Relaxed structures: Fm-3m HfN(100) on I4/m Ti4O5(001)

4 cells of HfN(100) on 1 of Ti4O5(001), with [01-1] along [100]; the film is strained by +3.2% and +3.2% in the plane and −0.9% along its normal. The learned potential PET-MAD placed the film on the substrate, for up to three pairs of terminations. DFT then relaxed up to 6 Å on each side of the interface, with the rest of the substrate held and the rest of the film rigid, and the same atoms of each slab alone.

The interface (24 Hf, 24 N, 30 O and 24 Ti atoms), relaxed in r2SCAN+rVV10:
102
Lattice="6.5905 0 0 0 6.5905 0 0 0 38.4" pbc="T T F"
O 2.063 0.709 7.238
O 5.966 2.101 7.247
O 3.282 3.294 7.237
O 0.59 4.484 7.237
O 4.505 5.875 7.241
Ti 4.096 1.274 7.504
Ti 1.371 2.575 7.481
Ti 5.195 4.013 7.482
Ti 2.463 5.297 7.508
Ti 1.893 0.565 9.323
Ti 5.801 1.863 9.332
Ti 0.771 4.711 9.322
Ti 4.679 6.03 9.322
O 1.233 2.61 9.412
O 5.336 3.976 9.411
O 6.583 6.585 9.409
O 3.805 1.363 9.488
O 2.761 5.233 9.495
O 6.002 2.01 11.449
O 0.579 4.576 11.448
O 2.053 0.638 11.463
Ti 4.03 1.425 11.493
Ti 1.41 2.635 11.501
O 3.292 3.291 11.52
Ti 5.17 3.954 11.503
Ti 2.553 5.154 11.503
O 4.529 5.95 11.463
Ti 1.869 0.735 13.533
Ti 5.862 1.843 13.481
O 5.361 3.914 13.517
Ti 0.751 4.717 13.479
Ti 4.725 5.91 13.525
O 0.017 6.582 13.523
O 3.89 1.249 13.586
O 1.232 2.693 13.569
O 2.696 5.369 13.585
O 5.98 2.011 15.544
O 3.296 3.31 15.477
Ti 5.176 3.962 15.549
O 2.026 0.667 15.639
O 0.599 4.601 15.555
O 4.54 5.986 15.582
Ti 3.973 1.425 15.738
Ti 1.395 2.682 15.658
Ti 2.588 5.199 15.713
O 5.487 3.733 17.455
Ti 4.84 5.479 17.617
Ti 5.607 1.721 17.682
O 3.589 1.872 17.736
O 1.02 2.616 17.688
Ti 1.056 4.653 17.668
O 6.588 6.455 17.703
Ti 1.833 0.816 17.762
O 2.917 5.648 17.752
Hf 3.511 2.771 19.791
N 1.777 1.126 19.881
N 5.112 1.222 19.86
Hf 0.222 2.825 19.897
N 1.734 4.438 19.859
N 5.007 4.528 19.866
Hf 3.313 6.043 19.931
Hf 0.034 6.145 19.951
N 3.419 2.815 21.999
Hf 1.79 1.17 22.119
Hf 5.05 1.196 22.092
N 0.104 2.825 22.066
Hf 1.771 4.435 22.111
Hf 5.031 4.466 22.105
N 0.099 6.106 22.118
N 3.417 6.11 22.093
N 5.064 1.165 24.343
Hf 0.137 2.811 24.305
Hf 3.407 2.804 24.29
N 1.754 4.466 24.349
N 5.064 4.463 24.35
Hf 0.118 6.117 24.313
Hf 3.39 6.109 24.311
N 1.759 1.161 24.352
Hf 1.763 1.165 26.551
Hf 5.058 1.165 26.551
N 0.115 2.812 26.551
N 3.411 2.812 26.551
Hf 1.763 4.46 26.551
Hf 5.058 4.46 26.551
N 0.115 6.107 26.551
N 3.411 6.107 26.551
N 1.767 1.163 28.809
N 5.062 1.163 28.809
Hf 0.116 2.81 28.782
Hf 3.411 2.81 28.782
N 1.767 4.458 28.809
N 5.062 4.458 28.809
Hf 0.116 6.105 28.782
Hf 3.411 6.105 28.782
Hf 1.767 1.163 30.915
Hf 5.062 1.163 30.915
Hf 1.767 4.458 30.915
Hf 5.062 4.458 30.915
N 0.122 2.81 31.089
N 3.417 2.81 31.089
N 0.122 6.106 31.089
N 3.417 6.106 31.089

The strained slab of Fm-3m HfN(100) alone (24 Hf and 24 N atoms), relaxed in r2SCAN+rVV10:
48
Lattice="6.5905 0 0 0 6.5905 0 0 0 25.6" pbc="T T F"
N 1.88 1.237 7.176
N 5.175 1.237 7.176
N 1.88 4.533 7.176
N 5.175 4.533 7.176
Hf 0.232 2.885 7.344
Hf 3.528 2.885 7.344
Hf 0.232 6.18 7.344
Hf 3.528 6.18 7.344
N 0.232 2.885 9.425
N 3.528 2.885 9.425
N 0.232 6.18 9.425
N 3.528 6.18 9.425
Hf 1.88 1.238 9.494
Hf 5.175 1.238 9.494
Hf 1.88 4.533 9.494
Hf 5.175 4.533 9.494
N 1.88 1.238 11.733
N 5.175 1.238 11.733
Hf 0.233 2.885 11.654
Hf 3.528 2.885 11.654
N 1.88 4.533 11.733
N 5.175 4.533 11.733
Hf 0.233 6.181 11.654
Hf 3.528 6.181 11.654
Hf 1.88 1.238 13.913
Hf 5.175 1.238 13.913
N 0.233 2.885 13.913
N 3.528 2.885 13.913
Hf 1.88 4.533 13.913
Hf 5.175 4.533 13.913
N 0.233 6.181 13.913
N 3.528 6.181 13.913
Hf 0.233 2.883 16.144
Hf 3.529 2.883 16.144
Hf 0.233 6.178 16.144
Hf 3.529 6.178 16.144
N 1.884 1.236 16.171
N 5.179 1.236 16.171
N 1.884 4.532 16.171
N 5.179 4.532 16.171
Hf 1.884 1.236 18.276
Hf 5.179 1.236 18.276
Hf 1.884 4.531 18.276
Hf 5.179 4.531 18.276
N 0.239 2.884 18.451
N 3.534 2.884 18.451
N 0.239 6.179 18.451
N 3.534 6.179 18.451
